Relaxed structures from a DFT study of Al(CH3CH(CH2)CH3)Cp adsorbed on Al/Rh-terminated RhAl(110)

They can include metastable forms and reference structures, such as a clean host or a free molecule. Learned potentials proposed many of the starting structures, and made any amorphous part.

A slab (Al57C9H14Rh56), relaxed in rev-vdW-DF2 with the first 56 atoms held:
136
Lattice="14.6469 0 0 -4.8823 12.0831 0 0 0 25" pbc="T T F"
Al 3.662 0 6
Al 10.985 0 6
Rh 1.221 0.863 6
Rh 8.544 0.863 6
Al 6.103 1.726 6
Al 13.426 1.726 6
Rh 3.662 2.589 6
Rh 10.985 2.589 6
Al 1.221 3.452 6
Al 8.544 3.452 6
Rh -1.221 4.315 6
Rh 6.103 4.315 6
Al 3.662 5.178 6
Al 10.985 5.178 6
Rh 1.221 6.042 6
Rh 8.544 6.042 6
Al -1.221 6.905 6
Al 6.103 6.905 6
Rh 3.662 7.768 6
Rh 10.985 7.768 6
Al 1.221 8.631 6
Al 8.544 8.631 6
Rh -1.221 9.494 6
Rh 6.103 9.494 6
Al -3.662 10.357 6
Al 3.662 10.357 6
Rh 1.221 11.22 6
Rh 8.544 11.22 6
Al 0 0 8.114
Al 7.323 0 8.114
Rh 4.882 0.863 8.114
Rh 12.206 0.863 8.114
Al 2.441 1.726 8.114
Al 9.765 1.726 8.114
Rh 0 2.589 8.114
Rh 7.323 2.589 8.114
Al 4.882 3.452 8.114
Al 12.206 3.452 8.114
Rh 2.441 4.315 8.114
Rh 9.765 4.315 8.114
Al 0 5.178 8.114
Al 7.323 5.178 8.114
Rh -2.441 6.042 8.114
Rh 4.882 6.042 8.114
Al 2.441 6.905 8.114
Al 9.765 6.905 8.114
Rh 0 7.768 8.114
Rh 7.323 7.768 8.114
Al -2.441 8.631 8.114
Al 4.882 8.631 8.114
Rh 2.441 9.494 8.114
Rh 9.765 9.494 8.114
Al 0 10.357 8.114
Al 7.323 10.357 8.114
Rh -2.441 11.22 8.114
Rh 4.882 11.22 8.114
Al 10.989 0.002 10.244
Rh 1.237 0.848 10.213
Rh 8.546 0.864 10.182
Al 13.414 1.722 10.222
Rh 3.672 2.567 10.214
Rh 10.982 2.588 10.187
Al 1.216 3.459 10.24
Al 8.544 3.451 10.243
Rh -1.228 4.313 10.173
Rh 6.105 4.31 10.184
Al 3.672 5.185 10.224
Al 10.984 5.178 10.238
Rh 1.228 6.037 10.168
Rh 8.541 6.041 10.183
Al -1.222 6.904 10.229
Al 6.102 6.902 10.243
Rh 3.672 7.762 10.178
Rh 10.976 7.772 10.175
Al 1.227 8.62 10.227
Al 8.543 8.63 10.242
Rh -1.244 9.517 10.188
Rh 6.107 9.495 10.183
Al 3.667 10.353 10.234
Rh 1.212 11.246 10.191
Rh 8.546 11.22 10.184
Al 3.662 -0.001 10.266
Al 6.107 1.728 10.257
Al -3.668 10.356 10.256
Rh 12.221 0.88 12.25
Rh 9.768 4.318 12.246
Rh 12.198 6.044 12.239
Rh -0.004 7.761 12.224
Rh 7.317 7.765 12.246
Rh 2.454 9.484 12.229
Rh 4.89 11.217 12.245
Rh -0.011 2.617 12.261
Rh 7.326 2.588 12.254
Rh 2.416 4.333 12.268
Rh 4.866 6.032 12.25
Rh 9.759 9.493 12.253
Al 0.052 10.287 12.322
Al -0.005 0.032 12.395
Rh 4.872 0.827 12.376
Al 2.435 1.735 12.426
Al 9.778 1.73 12.417
Al 4.856 3.467 12.395
Al -0.023 5.204 12.388
Al 7.319 5.18 12.411
Al 2.426 6.904 12.44
Al 9.762 6.901 12.415
Al -2.443 8.599 12.382
Al 4.877 8.621 12.422
Al 7.324 10.362 12.409
Rh -2.406 11.218 12.376
Al 2.472 12.068 12.383
Al 12.213 3.467 12.458
Al 1.375 3.215 14.273
C -1.48 11.162 14.434
C -0.268 12.016 14.433
C 4.195 1.301 14.475
C -2.627 12.017 14.476
C 2.697 1.368 14.627
H -1.464 10.151 14.845
H 0.679 11.662 14.845
H 4.824 2.077 14.914
H -3.571 11.685 14.912
H 2.08 6.131 15.316
H 2.443 1.732 15.641
H -0.212 4.167 15.999
H 3.6 4.193 15.99
C 0.801 3.737 16.105
C 1.646 6.117 16.33
H 0.613 6.49 16.254
H 0.664 2.792 16.666
C 1.692 4.702 16.91
H 2.223 6.823 16.947
C 3.138 4.207 16.995
H 3.198 3.19 17.417
H 3.753 4.867 17.625
H 1.295 4.753 17.943

A slab (Al57C9H14Rh56), relaxed in rev-vdW-DF2 with the first 56 atoms held:
136
Lattice="14.6469 0 0 -4.8823 12.0831 0 0 0 25" pbc="T T F"
Al 3.662 0 6
Al 10.985 0 6
Rh 1.221 0.863 6
Rh 8.544 0.863 6
Al 6.103 1.726 6
Al 13.426 1.726 6
Rh 3.662 2.589 6
Rh 10.985 2.589 6
Al 1.221 3.452 6
Al 8.544 3.452 6
Rh -1.221 4.315 6
Rh 6.103 4.315 6
Al 3.662 5.178 6
Al 10.985 5.178 6
Rh 1.221 6.042 6
Rh 8.544 6.042 6
Al -1.221 6.905 6
Al 6.103 6.905 6
Rh 3.662 7.768 6
Rh 10.985 7.768 6
Al 1.221 8.631 6
Al 8.544 8.631 6
Rh -1.221 9.494 6
Rh 6.103 9.494 6
Al -3.662 10.357 6
Al 3.662 10.357 6
Rh 1.221 11.22 6
Rh 8.544 11.22 6
Al 0 0 8.114
Al 7.323 0 8.114
Rh 4.882 0.863 8.114
Rh 12.206 0.863 8.114
Al 2.441 1.726 8.114
Al 9.765 1.726 8.114
Rh 0 2.589 8.114
Rh 7.323 2.589 8.114
Al 4.882 3.452 8.114
Al 12.206 3.452 8.114
Rh 2.441 4.315 8.114
Rh 9.765 4.315 8.114
Al 0 5.178 8.114
Al 7.323 5.178 8.114
Rh -2.441 6.042 8.114
Rh 4.882 6.042 8.114
Al 2.441 6.905 8.114
Al 9.765 6.905 8.114
Rh 0 7.768 8.114
Rh 7.323 7.768 8.114
Al -2.441 8.631 8.114
Al 4.882 8.631 8.114
Rh 2.441 9.494 8.114
Rh 9.765 9.494 8.114
Al 0 10.357 8.114
Al 7.323 10.357 8.114
Rh -2.441 11.22 8.114
Rh 4.882 11.22 8.114
Al 10.983 0 10.242
Rh 1.218 0.862 10.178
Rh 8.541 0.865 10.189
Al 13.423 1.727 10.241
Rh 3.681 2.564 10.185
Rh 10.984 2.59 10.184
Al 1.217 3.458 10.234
Al 8.55 3.456 10.242
Rh -1.223 4.316 10.184
Rh 6.11 4.31 10.177
Al 3.663 5.176 10.23
Al 10.99 5.182 10.243
Rh 8.546 6.042 10.181
Rh 1.207 6.051 10.18
Al -1.228 6.899 10.24
Al 6.103 6.906 10.238
Rh 3.659 7.779 10.182
Rh 10.984 7.769 10.186
Al 1.213 8.626 10.238
Al 8.543 8.632 10.242
Rh -1.222 9.49 10.189
Rh 6.103 9.497 10.183
Al -3.667 10.355 10.249
Al 3.675 10.368 10.228
Rh 1.218 11.229 10.195
Rh 8.542 11.22 10.183
Al -1.227 12.077 10.242
Al 6.113 1.724 10.256
Rh 12.201 0.86 12.246
Rh -0.009 2.599 12.245
Rh 7.338 2.598 12.248
Rh 2.44 4.313 12.226
Rh 9.777 4.326 12.248
Rh 4.89 6.042 12.237
Rh 7.316 7.771 12.244
Rh 4.867 0.861 12.324
Rh -2.425 6.05 12.255
Rh 0.025 7.786 12.305
Rh 2.419 9.486 12.273
Rh 9.759 9.488 12.253
Rh -2.463 11.233 12.25
Rh 4.869 11.215 12.251
Al 14.63 0.005 12.42
Al 9.771 1.729 12.408
Al 2.404 1.758 12.355
Al 4.879 3.479 12.372
Al 12.21 3.455 12.42
Al 7.332 5.189 12.42
Al 2.462 6.872 12.356
Al 9.762 6.909 12.421
Al -2.437 8.621 12.428
Al 4.87 8.632 12.436
Al -0.029 10.362 12.358
Al 7.316 10.352 12.421
Al 0.012 5.194 12.457
Al 2.441 12.056 12.45
Al 1.239 8.741 14.318
C 4.87 0.656 14.628
H 4.375 1.628 14.7
H -1.826 11.412 14.741
C -0.738 11.508 14.8
H 3.313 6.671 14.918
C 6.198 0.429 15.152
H 6.971 1.192 15.236
H 4.151 8.988 15.425
C 0.133 10.556 15.397
C 1.392 11.212 15.638
C 3.14 7.11 15.928
H -0.247 9.675 15.924
H 0.97 6.953 16.046
C 1.739 7.746 15.964
H 5.234 7.728 16.065
H 2.263 10.763 16.114
C 4.226 8.162 16.154
H 2.533 5.168 16.715
H 4.277 5.502 16.874
C 3.274 5.955 16.923
H 1.638 8.367 16.874
H 4.132 8.6 17.163
H 3.11 6.31 17.954

A slab (Al57C9H14Rh56), relaxed in rev-vdW-DF2 with the first 56 atoms held:
136
Lattice="14.6469 0 0 -4.8823 12.0831 0 0 0 25" pbc="T T F"
Al 3.662 0 6
Al 10.985 0 6
Rh 1.221 0.863 6
Rh 8.544 0.863 6
Al 6.103 1.726 6
Al 13.426 1.726 6
Rh 3.662 2.589 6
Rh 10.985 2.589 6
Al 1.221 3.452 6
Al 8.544 3.452 6
Rh -1.221 4.315 6
Rh 6.103 4.315 6
Al 3.662 5.178 6
Al 10.985 5.178 6
Rh 1.221 6.042 6
Rh 8.544 6.042 6
Al -1.221 6.905 6
Al 6.103 6.905 6
Rh 3.662 7.768 6
Rh 10.985 7.768 6
Al 1.221 8.631 6
Al 8.544 8.631 6
Rh -1.221 9.494 6
Rh 6.103 9.494 6
Al -3.662 10.357 6
Al 3.662 10.357 6
Rh 1.221 11.22 6
Rh 8.544 11.22 6
Al 0 0 8.114
Al 7.323 0 8.114
Rh 4.882 0.863 8.114
Rh 12.206 0.863 8.114
Al 2.441 1.726 8.114
Al 9.765 1.726 8.114
Rh 0 2.589 8.114
Rh 7.323 2.589 8.114
Al 4.882 3.452 8.114
Al 12.206 3.452 8.114
Rh 2.441 4.315 8.114
Rh 9.765 4.315 8.114
Al 0 5.178 8.114
Al 7.323 5.178 8.114
Rh -2.441 6.042 8.114
Rh 4.882 6.042 8.114
Al 2.441 6.905 8.114
Al 9.765 6.905 8.114
Rh 0 7.768 8.114
Rh 7.323 7.768 8.114
Al -2.441 8.631 8.114
Al 4.882 8.631 8.114
Rh 2.441 9.494 8.114
Rh 9.765 9.494 8.114
Al 0 10.357 8.114
Al 7.323 10.357 8.114
Rh -2.441 11.22 8.114
Rh 4.882 11.22 8.114
Al 3.659 -0.001 10.242
Rh 1.218 0.865 10.189
Rh 8.541 0.862 10.178
Al 6.1 1.726 10.24
Rh 3.661 2.59 10.184
Rh 11.005 2.564 10.185
Al 1.226 3.456 10.242
Al 8.541 3.458 10.233
Rh -1.213 4.311 10.177
Rh 6.1 4.316 10.183
Al 3.665 5.182 10.242
Al 10.987 5.177 10.23
Rh 1.222 6.042 10.181
Rh 8.531 6.052 10.18
Al -1.22 6.907 10.238
Al 6.095 6.9 10.241
Rh 3.66 7.769 10.186
Rh 10.983 7.779 10.181
Al 1.22 8.632 10.242
Al 8.537 8.627 10.238
Rh -1.221 9.496 10.185
Rh 6.102 9.49 10.19
Al -3.648 10.368 10.227
Al 3.657 10.355 10.25
Rh 1.219 11.22 10.183
Rh 8.541 11.23 10.194
Al 6.097 12.077 10.241
Al 13.436 1.724 10.256
Rh 4.878 0.86 12.246
Rh 0.015 2.597 12.248
Rh 7.314 2.6 12.245
Rh 2.453 4.326 12.248
Rh 9.764 4.314 12.226
Rh -2.433 6.043 12.237
Rh -0.007 7.77 12.244
Rh 12.19 0.861 12.323
Rh 4.897 6.049 12.255
Rh 7.351 7.786 12.31
Rh 2.436 9.488 12.253
Rh 9.744 9.488 12.269
Rh -2.456 11.214 12.252
Rh 4.862 11.234 12.252
Al 7.307 0.006 12.421
Al 2.447 1.728 12.408
Al 9.727 1.758 12.354
Al 4.886 3.454 12.422
Al 12.204 3.479 12.373
Al 0.008 5.188 12.421
Al 7.332 5.194 12.445
Al 2.438 6.908 12.42
Al 9.788 6.873 12.355
Al -2.455 8.629 12.45
Al 4.888 8.62 12.428
Al -0.008 10.352 12.419
Al 7.296 10.361 12.36
Al 9.764 12.058 12.449
Al 8.559 8.73 14.317
C 12.173 0.651 14.625
H 11.676 1.622 14.699
H 5.478 11.405 14.728
C 6.567 11.501 14.789
H 9.648 6.012 14.905
C 13.498 0.425 15.16
H -0.377 1.189 15.249
C 7.434 10.55 15.39
H 7.209 6.158 15.504
C 8.69 11.208 15.644
C 9.349 6.349 15.924
H 7.054 9.665 15.911
C 9.315 7.886 15.951
H 10.35 8.281 16
H 7.964 4.667 16.118
H 9.556 10.761 16.13
C 7.965 5.765 16.205
H 11.403 6.153 16.637
H 10.423 4.678 16.835
C 10.397 5.779 16.883
H 8.813 8.23 16.875
H 7.639 6.025 17.226
H 10.172 6.07 17.922
